Relaxed point defects in InGa7N8 (Cm)

Each is one defect in a periodic cell, named by the atoms that it adds and removes. Nearby atoms may have rearranged, and its site needn't be the most stable one. Unless it was free, the lattice is the bulk crystal's, which may come from another functional.

One N vacancy (Ga28In4N31, charge +3), relaxed in r2SCAN:
63
Lattice="-5.2473 6.4548 5.5928 5.2473 6.4548 -5.5928 -5.2614 6.4548 -5.5981" pbc="T T T"
Ga 0.003 11.287 -8.336
N -0.747 9.68 -7.565
Ga -2.577 12.909 -7.458
Ga -2.683 9.643 -7.422
N -0.628 12.91 -7.45
Ga -2.683 16.176 -7.423
N -3.085 6.455 -5.589
Ga -0.633 6.455 -5.589
N -3.299 9.683 -5.578
In -0.004 9.681 -5.608
N 2.112 9.693 -5.6
N -3.14 12.91 -5.606
Ga -0.028 12.909 -5.567
N -3.298 16.136 -5.578
Ga -2.623 11.283 -4.693
Ga -2.623 14.536 -4.692
N -0.727 8.018 -4.574
Ga -2.69 8.116 -4.586
N -5.894 8.163 -4.582
N -5.955 11.21 -4.597
N -0.696 11.378 -4.595
N -5.954 14.609 -4.597
N -5.894 17.656 -4.583
Ga 2.78 8.433 -4.4
N -3.3 4.819 -2.75
Ga -0.025 4.868 -2.786
N 1.949 4.853 -2.759
Ga -0.026 8.042 -2.786
N -3.3 8.09 -2.75
N 1.949 8.057 -2.758
Ga -5.286 11.272 -2.799
N -3.31 11.264 -2.8
Ga -0.004 11.276 -2.81
Ga -5.286 14.547 -2.799
N -3.31 14.555 -2.8
Ga -5.244 8.077 -2.743
Ga -2.553 12.909 -2.297
N -0.727 6.455 -1.972
N -5.994 9.684 -1.972
N -0.707 12.91 -1.981
Ga -2.567 3.227 -1.868
N -0.615 3.233 -1.865
Ga -2.665 6.455 -1.866
Ga -2.567 9.683 -1.868
N -0.615 9.677 -1.865
Ga -7.911 12.91 -1.932
N -5.91 12.909 -1.897
Ga -0.004 3.26 0
N -3.288 6.454 0.003
In 0.008 6.455 -0.009
Ga -0.004 9.649 0
In -5.251 9.684 -0.016
N -3.135 9.672 -0.006
In -10.493 12.91 -0.016
Ga -2.623 4.891 0.953
N -5.943 7.986 0.998
Ga -2.622 8.018 0.952
Ga -7.937 11.248 1.008
N -5.975 11.346 1.019
Ga -2.467 10.933 1.192
N -3.302 4.846 2.798
Ga -5.252 8.089 2.783
N -3.302 8.065 2.798

One N vacancy (Ga28In4N31, charge -3), loosely relaxed in r2SCAN:
63
Lattice="-5.2473 6.4548 5.5928 5.2473 6.4548 -5.5928 -5.2614 6.4548 -5.5981" pbc="T T T"
In -0.034 12.906 -11.084
Ga -0.144 11.342 -8.121
N -0.792 9.544 -7.561
Ga -2.394 12.93 -7.621
Ga -2.713 9.669 -7.478
Ga -2.719 16.155 -7.483
N -3.099 12.911 -5.685
Ga -0.021 6.456 -5.58
N 1.977 6.454 -5.569
N -3.287 9.689 -5.581
In -0.012 9.74 -5.62
N 2.119 9.683 -5.604
N -3.291 16.127 -5.589
Ga -5.269 9.653 -5.524
Ga -5.273 16.154 -5.549
Ga -2.601 11.33 -4.671
Ga -2.605 14.493 -4.665
N -0.705 7.997 -4.632
Ga -2.645 8.071 -4.633
Ga 2.629 8.084 -4.601
N -5.915 11.226 -4.618
N -0.681 11.438 -4.595
N -5.913 14.588 -4.623
N -5.942 8.165 -4.486
N -5.943 17.633 -4.515
N -3.271 4.796 -2.811
Ga -0.049 4.829 -2.812
N 1.876 4.793 -2.81
N -3.305 8.082 -2.802
Ga -0.057 8.08 -2.818
N 1.86 8.13 -2.818
Ga -5.259 11.31 -2.814
N -3.293 11.297 -2.8
Ga -0.029 11.341 -2.802
Ga -5.259 14.511 -2.815
N -3.294 14.513 -2.796
Ga -5.422 8.005 -2.475
N -0.747 6.454 -2.02
N -6.047 9.83 -1.966
Ga -2.594 3.224 -1.884
Ga -2.708 6.441 -1.893
Ga -2.61 9.668 -1.887
N -0.643 9.712 -1.852
Ga -7.849 12.909 -1.875
N -5.875 12.911 -1.873
Ga -2.664 12.905 -1.858
N -0.719 12.907 -1.897
N -0.627 3.195 -1.825
Ga -5.178 6.492 -0.295
In 0.042 6.45 -0.085
N -3.148 6.451 0.031
In -5.264 9.626 -0.025
N -3.133 9.676 -0.01
N -8.404 12.905 -0.01
Ga -2.602 4.842 0.956
N -5.937 7.953 1.036
Ga -2.598 8.063 0.954
Ga -7.881 11.284 0.956
Ga -2.619 11.276 0.99
N -5.942 11.373 0.964
N -3.313 4.878 2.8
Ga -5.269 8.031 2.812
N -3.305 8.035 2.803

One N vacancy (Ga28In4N31, charge +1), relaxed in r2SCAN:
63
Lattice="-5.2473 6.4548 5.5928 5.2473 6.4548 -5.5928 -5.2614 6.4548 -5.5981" pbc="T T T"
Ga -0.023 11.246 -8.404
N -0.75 9.686 -7.557
Ga -2.698 9.673 -7.462
Ga -2.63 12.908 -7.482
Ga -2.697 16.144 -7.462
Ga -0.027 6.454 -5.57
N 1.966 6.454 -5.583
Ga -5.275 9.684 -5.576
N -3.287 9.679 -5.579
In 0.004 9.666 -5.599
N 2.116 9.679 -5.596
In -5.246 12.909 -5.606
N -3.111 12.908 -5.614
Ga -5.274 16.134 -5.574
N -3.286 16.139 -5.578
N -0.699 7.98 -4.586
N -5.953 8.141 -4.597
Ga -2.636 8.061 -4.642
Ga 2.618 8.065 -4.643
N -5.944 11.21 -4.598
Ga -2.634 11.288 -4.637
N -0.695 11.371 -4.601
Ga -2.633 14.529 -4.637
N -5.945 14.607 -4.597
N -5.953 17.678 -4.597
N -3.316 4.836 -2.78
Ga -0.022 4.86 -2.787
N 1.96 4.851 -2.785
Ga -0.022 8.048 -2.786
Ga -5.267 8.123 -2.815
N -3.315 8.074 -2.78
N 1.961 8.057 -2.785
Ga -5.268 11.284 -2.799
N -3.305 11.28 -2.792
Ga -0.013 11.31 -2.786
Ga -5.268 14.535 -2.799
N -3.305 14.537 -2.792
N -0.737 6.454 -1.963
N -5.997 9.679 -1.964
N -0.742 12.908 -1.983
Ga -2.597 3.22 -1.87
N -0.627 3.222 -1.864
Ga -2.674 6.454 -1.87
Ga -2.596 9.688 -1.869
N -0.627 9.687 -1.863
Ga -7.848 12.908 -1.879
N -5.88 12.909 -1.864
Ga -2.688 12.909 -1.878
N -3.278 6.453 0.011
In -5.243 9.696 -0.006
N -3.131 9.684 -0.003
N -8.39 12.909 -0.011
Ga -5.24 6.453 0.101
Ga -2.63 11.298 0.95
Ga -2.62 4.829 0.963
N -5.942 7.99 0.991
Ga -2.62 8.078 0.962
Ga -7.884 11.303 0.952
N -5.946 11.383 1.006
N -3.296 4.854 2.807
Ga -5.26 8.052 2.807
N -3.296 8.053 2.807
In -5.239 6.455 5.564

One N vacancy (Ga28In4N31, charge -1), loosely relaxed in r2SCAN:
63
Lattice="-5.2473 6.4548 5.5928 5.2473 6.4548 -5.5928 -5.2614 6.4548 -5.5981" pbc="T T T"
In -0.031 12.92 -11.158
Ga -0.279 11.335 -8.371
N -0.78 9.631 -7.56
Ga -2.489 12.738 -7.598
Ga -2.725 9.641 -7.473
Ga 2.597 9.692 -7.453
Ga -2.683 16.115 -7.469
N -3.08 12.911 -5.683
N -3.159 6.465 -5.602
Ga -0.035 6.468 -5.569
N 1.965 6.45 -5.58
N -3.279 9.686 -5.577
In 0.002 9.729 -5.613
N 2.122 9.663 -5.568
In -5.209 12.893 -5.646
N -3.29 16.136 -5.583
Ga -5.274 9.648 -5.498
Ga -2.585 11.329 -4.675
N -0.64 11.502 -4.685
Ga -2.624 14.517 -4.653
N -5.982 17.624 -4.661
N -0.675 8.011 -4.609
Ga -2.62 8.071 -4.639
Ga 2.65 8.052 -4.596
N -5.915 11.217 -4.594
N -5.921 14.594 -4.625
N -5.913 8.12 -4.437
N 1.835 4.727 -2.854
Ga -0.082 4.816 -2.785
N -3.433 4.857 -2.756
Ga 0.006 8.03 -2.803
N 1.979 8.003 -2.762
N -3.239 8.092 -2.8
Ga -5.246 11.293 -2.799
N -3.273 11.298 -2.812
Ga -0.002 11.35 -2.842
Ga -5.273 14.535 -2.812
N -3.315 14.533 -2.796
Ga -5.211 8.043 -2.52
N -0.743 6.443 -1.983
N -5.996 9.75 -1.951
Ga -2.688 6.461 -1.861
Ga -2.565 9.687 -1.9
N -0.596 9.694 -1.916
Ga -7.85 12.885 -1.873
N -5.878 12.912 -1.867
Ga -2.675 12.918 -1.874
N -0.73 12.907 -1.948
N -0.674 3.204 -1.793
Ga -5.183 6.676 -0.099
N -3.187 6.444 0.043
In -5.268 9.719 0.013
N -3.142 9.658 -0.043
Ga -0.005 9.672 -0.014
Ga -2.655 11.26 0.929
Ga -2.595 4.833 0.969
Ga -2.601 8.068 0.957
Ga -7.947 11.308 0.981
N -6.007 11.41 1.009
N -5.953 8.057 1.075
N -3.29 4.835 2.808
N -3.303 8.017 2.805
Ga -5.274 8.062 2.843

One N vacancy (Ga28In4N31, charge +2, atomic moments summing to 0.5 μB), loosely relaxed in r2SCAN:
63
Lattice="-5.2473 6.4548 5.5928 5.2473 6.4548 -5.5928 -5.2614 6.4548 -5.5981" pbc="T T T"
Ga -0.011 11.284 -8.351
N -0.743 9.679 -7.562
Ga -2.586 12.91 -7.454
Ga -2.681 9.663 -7.449
N -0.629 12.91 -7.448
Ga -2.682 16.156 -7.449
N -3.083 6.455 -5.594
Ga -0.516 6.455 -5.588
N -3.293 9.695 -5.581
In 0 9.688 -5.608
N 2.115 9.679 -5.598
N -3.145 12.91 -5.6
Ga -0.02 12.91 -5.565
N -3.293 16.124 -5.581
Ga -2.624 11.3 -4.661
Ga -2.624 14.519 -4.661
N -0.719 8.016 -4.576
Ga -2.68 8.11 -4.602
N -5.9 8.158 -4.588
N -5.949 11.211 -4.594
N -0.693 11.379 -4.594
N -5.949 14.608 -4.595
N -5.9 17.66 -4.588
Ga 2.717 8.238 -4.519
N -3.304 4.822 -2.762
Ga -0.018 4.865 -2.784
N 1.952 4.86 -2.772
Ga -0.018 8.045 -2.784
N 1.952 8.05 -2.772
Ga -5.259 8.08 -2.758
N -3.304 8.087 -2.762
Ga -5.278 11.27 -2.798
N -3.307 11.274 -2.784
Ga -0.012 11.286 -2.805
Ga -5.277 14.549 -2.799
N -3.306 14.545 -2.784
Ga -2.604 12.909 -2.079
N -0.731 6.455 -1.974
N -5.991 9.685 -1.969
N -0.706 12.91 -1.974
Ga -2.577 3.229 -1.869
N -0.619 3.234 -1.865
Ga -2.672 6.455 -1.867
Ga -2.577 9.68 -1.869
N -0.619 9.676 -1.865
Ga -7.9 12.909 -1.923
N -5.904 12.91 -1.896
Ga -0.01 3.253 0.008
N -3.277 6.455 0.012
In 0.002 6.455 -0.009
In -5.247 9.677 -0.015
N -3.132 9.685 -0.005
Ga -0.01 9.657 0.007
In -10.476 12.909 -0.014
Ga -2.618 4.86 0.961
N -5.941 7.985 0.999
Ga -2.618 8.05 0.961
Ga -7.926 11.254 0.99
N -5.966 11.349 1.017
Ga -2.53 11.127 1.073
N -3.303 4.845 2.803
Ga -5.259 8.079 2.788
N -3.303 8.064 2.803

One N vacancy (Ga28In4N31, charge -2, atomic moments summing to 0.7 μB), loosely relaxed in r2SCAN:
63
Lattice="-5.2473 6.4548 5.5928 5.2473 6.4548 -5.5928 -5.2614 6.4548 -5.5981" pbc="T T T"
In -0.03 12.908 -11.131
Ga -0.2 11.341 -8.335
N -0.779 9.615 -7.57
Ga -2.459 12.816 -7.589
Ga -2.716 9.655 -7.473
Ga -2.692 16.123 -7.478
N -3.095 12.912 -5.674
N 1.972 6.45 -5.577
Ga -0.026 6.472 -5.575
N -3.279 9.684 -5.574
In 0.001 9.739 -5.626
N 2.123 9.664 -5.578
N -3.29 16.131 -5.592
Ga -5.27 9.644 -5.492
Ga -2.595 11.33 -4.672
N -0.653 11.501 -4.679
Ga -2.623 14.514 -4.652
N -0.689 8.015 -4.623
Ga -2.633 8.066 -4.634
Ga 2.641 8.059 -4.592
N -5.924 11.216 -4.601
N -5.923 14.591 -4.627
N -5.973 17.612 -4.635
N -5.924 8.122 -4.435
N -3.354 4.815 -2.78
Ga -0.065 4.822 -2.785
N 1.859 4.762 -2.829
Ga -0.022 8.047 -2.812
N 1.933 8.042 -2.779
N -3.276 8.079 -2.796
Ga -5.253 11.302 -2.807
N -3.281 11.295 -2.808
Ga -0.012 11.35 -2.84
Ga -5.267 14.53 -2.816
N -3.309 14.518 -2.792
Ga -5.273 8.01 -2.487
N -0.751 6.447 -1.993
N -6.01 9.776 -1.961
Ga -2.617 3.22 -1.866
Ga -2.701 6.442 -1.873
Ga -2.589 9.676 -1.895
N -0.621 9.703 -1.911
Ga -7.848 12.891 -1.874
N -5.878 12.915 -1.87
Ga -2.671 12.909 -1.867
N -0.725 12.906 -1.933
N -0.644 3.199 -1.788
In 0.045 6.438 -0.057
Ga -5.204 6.664 -0.144
N -3.194 6.446 0.035
In -5.272 9.697 0
N -3.146 9.663 -0.03
Ga -0.007 9.673 -0.011
N -8.403 12.911 -0.011
Ga -2.644 11.264 0.95
Ga -2.604 4.836 0.961
Ga -2.604 8.065 0.956
Ga -7.914 11.293 0.967
N -5.975 11.406 0.998
N -5.952 8.042 1.084
N -3.299 4.848 2.804
N -3.3 8.024 2.809
Ga -5.265 8.056 2.846

One Ga vacancy (Ga27In4N32, charge -3), loosely relaxed in r2SCAN:
63
Lattice="-5.2473 6.4548 5.5928 5.2473 6.4548 -5.5928 -5.2614 6.4548 -5.5981" pbc="T T T"
Ga -0.06 11.313 -8.357
N -0.749 9.674 -7.566
Ga -2.711 9.721 -7.487
Ga -2.71 16.094 -7.487
N -0.387 12.908 -7.439
In -5.15 12.909 -5.687
Ga -0.019 6.453 -5.577
N 1.971 6.453 -5.582
In 5.221 6.454 -5.581
Ga -5.283 9.687 -5.571
N -3.291 9.68 -5.58
In 0.009 9.686 -5.604
N 2.12 9.71 -5.618
Ga -0.069 12.908 -5.594
Ga -5.283 16.129 -5.572
N -3.291 16.137 -5.579
N -3.124 12.908 -5.444
N -0.719 7.98 -4.626
Ga -2.645 8.072 -4.645
Ga 2.596 8.081 -4.591
N -5.958 8.162 -4.592
N -5.939 11.23 -4.609
Ga -2.636 11.316 -4.628
N -0.682 11.366 -4.568
Ga -2.636 14.5 -4.628
N -5.939 14.587 -4.609
N -5.958 17.654 -4.591
N 1.849 4.671 -2.894
N 1.85 8.235 -2.893
N -3.296 4.807 -2.81
Ga -0.005 4.853 -2.811
Ga -5.307 8.049 -2.765
N -3.296 8.1 -2.811
Ga -0.005 8.053 -2.81
Ga -5.27 11.275 -2.806
Ga 0 11.302 -2.779
Ga -5.27 14.542 -2.806
N -3.309 11.264 -2.746
N -3.309 14.552 -2.747
N -0.778 6.453 -1.997
N -5.996 9.688 -1.973
N -0.739 12.908 -1.965
Ga -2.595 3.241 -1.875
Ga -2.746 6.454 -1.867
Ga -2.594 9.666 -1.875
Ga -7.846 12.908 -1.865
N -5.876 12.908 -1.87
Ga -2.692 12.908 -1.872
N -0.642 3.215 -1.849
N -0.641 9.692 -1.849
N -3.27 6.454 0.046
In -5.239 9.676 -0.011
N -3.127 9.651 -0.026
N -8.415 12.908 -0.005
Ga -7.892 11.289 0.948
Ga -2.617 4.851 0.967
N -5.929 7.995 1.024
Ga -2.616 8.056 0.967
Ga -2.651 11.279 1.002
N -5.966 11.382 0.966
N -3.285 4.882 2.826
N -3.285 8.024 2.826
Ga -5.248 8.059 2.814

One Ga vacancy (Ga27In4N32, charge -2, atomic moments summing to 0.7 μB), loosely relaxed in r2SCAN:
63
Lattice="-5.2473 6.4548 5.5928 5.2473 6.4548 -5.5928 -5.2614 6.4548 -5.5981" pbc="T T T"
Ga -0.064 11.3 -8.36
N -0.749 9.67 -7.565
Ga -2.702 9.707 -7.475
Ga -2.702 16.11 -7.475
N -0.42 12.908 -7.422
In -5.16 12.908 -5.684
Ga -0.022 6.453 -5.576
N 1.97 6.453 -5.585
In 5.226 6.454 -5.584
Ga -5.283 9.687 -5.571
N -3.29 9.677 -5.579
In 0.008 9.682 -5.603
N 2.119 9.706 -5.617
Ga -0.055 12.908 -5.565
Ga -5.283 16.129 -5.571
N -3.29 16.139 -5.579
N -3.115 12.908 -5.456
N -0.719 7.98 -4.62
Ga -2.648 8.067 -4.64
Ga 2.603 8.078 -4.614
N -5.958 8.161 -4.59
N -5.937 11.231 -4.61
Ga -2.624 11.3 -4.631
N -0.679 11.363 -4.568
Ga -2.624 14.516 -4.631
N -5.937 14.585 -4.61
N -5.957 17.656 -4.59
N 1.847 4.659 -2.904
N 1.846 8.249 -2.904
N -3.306 4.817 -2.8
Ga -0.021 4.852 -2.809
Ga -5.311 8.061 -2.767
N -3.307 8.09 -2.801
Ga -0.021 8.054 -2.808
Ga -5.27 11.279 -2.806
N -3.307 11.268 -2.761
Ga -0.004 11.303 -2.776
Ga -5.27 14.537 -2.806
N -3.307 14.548 -2.761
N -0.769 6.453 -1.995
N -5.997 9.691 -1.971
N -0.738 12.908 -1.964
Ga -2.598 3.239 -1.878
N -0.642 3.218 -1.85
Ga -2.73 6.453 -1.863
Ga -2.598 9.667 -1.878
N -0.642 9.689 -1.85
Ga -7.843 12.908 -1.862
N -5.876 12.908 -1.868
Ga -2.689 12.908 -1.878
N -3.271 6.453 0.041
In -5.239 9.679 -0.01
N -3.127 9.655 -0.024
N -8.412 12.908 -0.004
Ga -2.614 4.849 0.965
N -5.926 7.999 1.025
Ga -2.615 8.057 0.965
Ga -7.895 11.295 0.953
Ga -2.644 11.283 0.979
N -5.967 11.382 0.973
N -3.286 4.878 2.821
N -3.286 8.028 2.821
Ga -5.251 8.058 2.817

One In vacancy (Ga28In3N32, charge -3), loosely relaxed in r2SCAN:
63
Lattice="-5.2473 6.4548 5.5928 5.2473 6.4548 -5.5928 -5.2614 6.4548 -5.5981" pbc="T T T"
Ga -0.037 11.31 -8.457
N -0.736 9.689 -7.557
Ga -2.685 9.69 -7.475
Ga -2.595 12.912 -7.471
Ga -2.685 16.133 -7.475
N -0.632 12.911 -7.439
Ga -0.057 6.456 -5.579
N 1.926 6.456 -5.587
Ga -5.289 9.601 -5.565
N -3.283 9.694 -5.588
In 0 9.675 -5.595
N 2.114 9.677 -5.603
N -3.137 12.912 -5.593
Ga -0.028 12.911 -5.561
N -3.283 16.128 -5.589
Ga -5.29 16.221 -5.565
Ga -2.706 8.013 -4.676
Ga 2.713 8.031 -4.667
N -0.716 7.989 -4.589
N -5.929 8.133 -4.606
N -5.943 11.212 -4.609
Ga -2.625 11.291 -4.629
N -0.685 11.374 -4.586
Ga -2.626 14.533 -4.628
N -5.944 14.61 -4.608
N -5.929 17.69 -4.606
Ga -5.285 8.058 -2.865
N -3.305 4.831 -2.782
Ga -0.015 4.85 -2.803
N 1.954 4.864 -2.791
N 1.954 8.049 -2.791
N -3.305 8.082 -2.782
Ga -0.015 8.063 -2.803
Ga -5.278 11.279 -2.797
N -3.31 11.278 -2.786
Ga -5.278 14.544 -2.797
N -3.309 14.545 -2.785
Ga -0.034 11.367 -2.717
N -0.731 6.456 -1.974
N -5.984 9.678 -1.964
N -0.744 12.912 -1.955
Ga -2.595 3.237 -1.879
N -0.628 3.239 -1.867
Ga -2.686 6.457 -1.887
Ga -2.596 9.676 -1.88
N -0.628 9.674 -1.867
N -5.894 12.911 -1.886
Ga -7.913 12.912 -1.823
Ga -2.613 12.911 -1.845
N -3.272 6.456 0.012
In 0.007 6.457 -0.011
In -5.248 9.692 -0.002
N -3.134 9.69 -0.01
N -8.38 12.911 -0.02
Ga -2.534 11.337 0.926
Ga -7.953 11.354 0.917
Ga -2.622 4.828 0.965
N -5.933 7.994 1.007
Ga -2.623 8.085 0.965
N -5.963 11.378 1.004
N -3.298 4.847 2.802
N -3.299 8.067 2.803
Ga -5.282 8.001 2.875

One In vacancy (Ga28In3N32, charge -2, atomic moments summing to 0.7 μB), loosely relaxed in r2SCAN:
63
Lattice="-5.2473 6.4548 5.5928 5.2473 6.4548 -5.5928 -5.2614 6.4548 -5.5981" pbc="T T T"
Ga -0.018 11.309 -8.416
N -0.735 9.688 -7.567
Ga -2.685 9.688 -7.481
Ga -2.596 12.91 -7.461
Ga -2.688 16.136 -7.479
N -0.627 12.908 -7.433
Ga -0.076 6.456 -5.592
N 1.915 6.454 -5.595
N -3.276 9.693 -5.591
In -0.003 9.679 -5.597
N 2.12 9.669 -5.604
N -3.139 12.911 -5.589
N -3.278 16.13 -5.591
Ga -0.023 12.91 -5.546
Ga -2.691 8.013 -4.677
Ga 2.647 8.02 -4.668
N -0.706 7.99 -4.59
N -5.968 8.169 -4.568
N -5.939 11.18 -4.62
Ga -2.617 11.293 -4.623
N -0.677 11.371 -4.581
Ga -2.619 14.531 -4.624
N -5.938 14.637 -4.619
N -5.964 17.662 -4.564
N -3.298 4.832 -2.781
Ga -0.016 4.851 -2.807
N 1.954 4.868 -2.789
Ga -5.259 8.046 -2.818
N 1.957 8.045 -2.79
N -3.296 8.081 -2.782
Ga -0.015 8.064 -2.802
Ga -5.275 11.28 -2.805
N -3.312 11.28 -2.784
Ga -5.276 14.542 -2.803
N -3.313 14.543 -2.784
Ga -0.033 11.384 -2.713
N -0.728 6.457 -1.974
N -5.984 9.672 -1.988
Ga -2.592 3.23 -1.885
N -0.623 3.232 -1.878
Ga -2.678 6.455 -1.879
Ga -2.589 9.684 -1.883
N -0.622 9.683 -1.872
N -5.901 12.91 -1.9
Ga -2.607 12.912 -1.852
N -0.747 12.918 -1.942
Ga -7.928 12.913 -1.82
Ga 0 3.15 -0.011
N -3.266 6.456 0.018
In 0.004 6.456 -0.007
In -5.251 9.689 -0.012
N -3.13 9.697 -0.013
Ga -0.006 9.772 0.002
N -8.385 12.913 -0.012
Ga -2.587 11.342 0.928
Ga -7.944 11.356 0.916
Ga -2.624 4.824 0.964
N -5.926 7.999 1.004
Ga -2.622 8.09 0.963
N -5.957 11.376 0.999
N -3.299 4.846 2.798
N -3.299 8.069 2.797
Ga -5.28 7.988 2.872

One interstitial N atom (Ga28In4N33, charge +1, atomic moments summing to 1.5 μB), loosely relaxed in r2SCAN:
65
Lattice="-5.2473 6.4548 5.5928 5.2473 6.4548 -5.5928 -5.2614 6.4548 -5.5981" pbc="T T T"
Ga 0.02 11.269 -8.334
N -0.736 9.665 -7.551
Ga -2.592 12.903 -7.452
N -0.629 12.905 -7.459
Ga -2.68 9.632 -7.422
Ga -2.683 16.178 -7.427
Ga -5.252 9.703 -5.596
N -3.283 9.664 -5.578
In 0.013 9.65 -5.592
N 2.129 9.663 -5.582
In -5.246 12.905 -5.605
N -3.133 12.904 -5.595
Ga -0.023 12.904 -5.576
Ga -5.251 16.109 -5.593
N -3.281 16.15 -5.583
N 2.366 6.44 -5.052
Ga -2.618 11.268 -4.689
Ga -2.618 14.544 -4.695
N -0.74 7.986 -4.58
Ga -2.686 8.073 -4.601
N -5.85 8.194 -4.56
N -5.961 11.205 -4.618
N -0.688 11.368 -4.608
N -5.961 14.605 -4.619
N -5.854 17.616 -4.556
Ga 2.77 8.286 -4.427
N -3.319 11.241 -2.855
N -3.319 14.576 -2.867
Ga -0.017 4.855 -2.792
Ga -0.019 8.046 -2.791
Ga -5.295 11.274 -2.82
Ga -0.023 11.291 -2.806
Ga -5.294 14.539 -2.821
N -3.283 4.824 -2.742
N 1.953 4.811 -2.701
Ga -5.228 8.087 -2.743
N -3.284 8.081 -2.74
N 1.953 8.085 -2.703
Ga -2.657 12.911 -2.186
N -0.713 6.45 -1.97
N -5.986 9.691 -1.963
N -5.988 12.906 -1.956
N -0.752 12.906 -1.986
Ga -2.582 3.208 -1.868
N -0.626 3.22 -1.867
Ga -2.653 6.452 -1.857
Ga -2.58 9.695 -1.864
N -0.625 9.682 -1.865
Ga -7.935 12.906 -1.917
N -3.669 12.949 -0.482
Ga -5.622 12.91 -0.056
N -3.283 6.449 0.01
In -5.238 9.703 -0.003
N -3.124 9.688 0.011
N -8.408 12.906 -0.005
In -0.053 12.903 0.004
Ga -2.63 4.858 0.949
Ga -2.631 8.04 0.948
N -5.935 7.986 0.983
Ga -7.93 11.284 0.99
N -5.981 11.375 1.01
Ga -2.482 11.06 1.166
N -3.319 4.84 2.792
Ga -5.27 8.065 2.785
N -3.318 8.062 2.793

One interstitial N atom (Ga28In4N33, charge +3), loosely relaxed in r2SCAN:
65
Lattice="-5.2473 6.4548 5.5928 5.2473 6.4548 -5.5928 -5.2614 6.4548 -5.5981" pbc="T T T"
Ga 0.034 11.278 -8.33
N -0.724 9.666 -7.572
Ga -2.56 12.893 -7.469
N -0.609 12.898 -7.46
Ga -2.665 9.623 -7.419
Ga -0.719 6.464 -5.587
N -3.3 9.672 -5.59
In 0.01 9.66 -5.61
N 2.128 9.699 -5.598
In -5.235 12.899 -5.614
N -3.121 12.899 -5.619
Ga -0.018 12.9 -5.575
Ga -5.243 16.087 -5.608
N -3.286 16.13 -5.586
N 1.648 6.823 -5.375
Ga -2.608 11.261 -4.725
Ga -2.608 14.535 -4.713
N -0.778 8.03 -4.566
N -5.881 8.149 -4.587
Ga -2.716 8.126 -4.573
N -5.946 11.205 -4.607
N -0.683 11.364 -4.608
N -5.941 14.594 -4.606
N -5.851 17.635 -4.578
Ga 2.814 8.486 -4.368
N 1.978 4.819 -2.767
Ga -0.007 4.852 -2.8
Ga -0.022 8.041 -2.794
N -3.294 11.248 -2.841
Ga -5.277 11.269 -2.81
Ga 0.022 11.258 -2.826
Ga -5.268 14.53 -2.811
N -3.286 14.533 -2.829
N -3.279 4.802 -2.743
Ga -5.229 8.065 -2.748
N -3.294 8.082 -2.737
N 1.967 8.067 -2.749
Ga -2.496 12.889 -2.395
N -0.702 6.444 -1.982
N -5.975 9.678 -1.976
Ga -7.913 12.898 -1.953
N -0.666 12.901 -2.009
Ga -2.548 3.204 -1.874
N -0.598 3.219 -1.875
Ga -2.644 6.441 -1.872
Ga -2.551 9.672 -1.87
N -0.6 9.675 -1.868
N -5.919 12.902 -1.897
Ga -7.91 9.725 -1.819
N -2.959 12.464 -0.248
Ga 0.003 3.248 -0.008
N -3.28 6.439 -0.01
N -3.112 9.627 0.001
In -5.231 9.686 -0.019
In -10.48 12.898 -0.023
N -8.323 12.899 -0.002
Ga -2.61 4.894 0.933
Ga -2.608 7.98 0.939
N -5.926 7.984 0.984
Ga -7.937 11.227 1.017
N -5.98 11.343 1.01
Ga -2.404 10.837 1.221
N -3.284 4.831 2.784
Ga -5.225 8.086 2.767
N -3.282 8.055 2.785

One interstitial N atom (Ga28In4N33, charge -1), loosely relaxed in r2SCAN:
65
Lattice="-5.2473 6.4548 5.5928 5.2473 6.4548 -5.5928 -5.2614 6.4548 -5.5981" pbc="T T T"
Ga 0.023 11.24 -8.35
N -0.714 9.638 -7.553
Ga -2.66 9.658 -7.482
Ga -2.591 12.908 -7.508
N -0.625 12.884 -7.476
In 0.055 9.585 -5.602
N -3.318 9.667 -5.637
N 2.153 9.806 -5.601
In -5.198 12.884 -5.621
N -3.091 12.885 -5.623
Ga -0.011 12.89 -5.59
Ga -5.223 16.085 -5.578
N -3.254 16.125 -5.555
Ga -0.212 6.522 -5.518
N 1.553 6.98 -5.283
Ga -2.596 11.238 -4.71
Ga -2.592 14.508 -4.655
Ga -2.755 8.065 -4.635
N -5.97 8.191 -4.568
N -5.925 11.218 -4.602
N -0.662 11.334 -4.649
N -5.906 14.559 -4.595
N -0.859 8.049 -4.519
Ga 2.606 8.281 -4.5
N -5.828 17.557 -4.544
N -3.289 11.206 -2.895
N -3.274 4.809 -2.755
N 1.98 4.831 -2.821
Ga 0.001 4.853 -2.827
Ga -5.273 8.073 -2.777
N -3.329 8.055 -2.764
Ga -0.024 8.05 -2.79
Ga -5.255 11.274 -2.8
Ga 0.036 11.264 -2.848
Ga -5.245 14.488 -2.777
N -3.268 14.495 -2.8
N 1.945 8.12 -2.662
Ga -2.555 12.817 -2.072
N -0.612 12.889 -2.116
N -0.71 6.437 -1.972
N -5.965 9.685 -1.965
Ga -2.567 3.198 -1.868
N -0.603 3.208 -1.891
Ga -2.661 6.439 -1.87
Ga -2.585 9.659 -1.887
Ga -7.897 12.901 -1.857
N -5.919 12.879 -1.861
Ga -7.901 9.715 -1.817
N -0.616 9.686 -1.849
N -2.697 12.531 -0.233
Ga -0.029 3.228 0.002
N -3.267 6.454 0.004
N -3.113 9.571 -0.018
In -5.217 9.713 -0.01
N -8.508 12.902 -0.004
In -0.237 12.88 -0.038
Ga -2.583 8.012 0.948
Ga -2.591 4.899 0.961
N -5.91 7.986 0.958
Ga -2.498 11.106 0.966
Ga -7.944 11.305 0.971
N -6.001 11.371 0.998
N -3.26 4.838 2.803
Ga -5.205 8.056 2.75
N -3.253 8.051 2.785
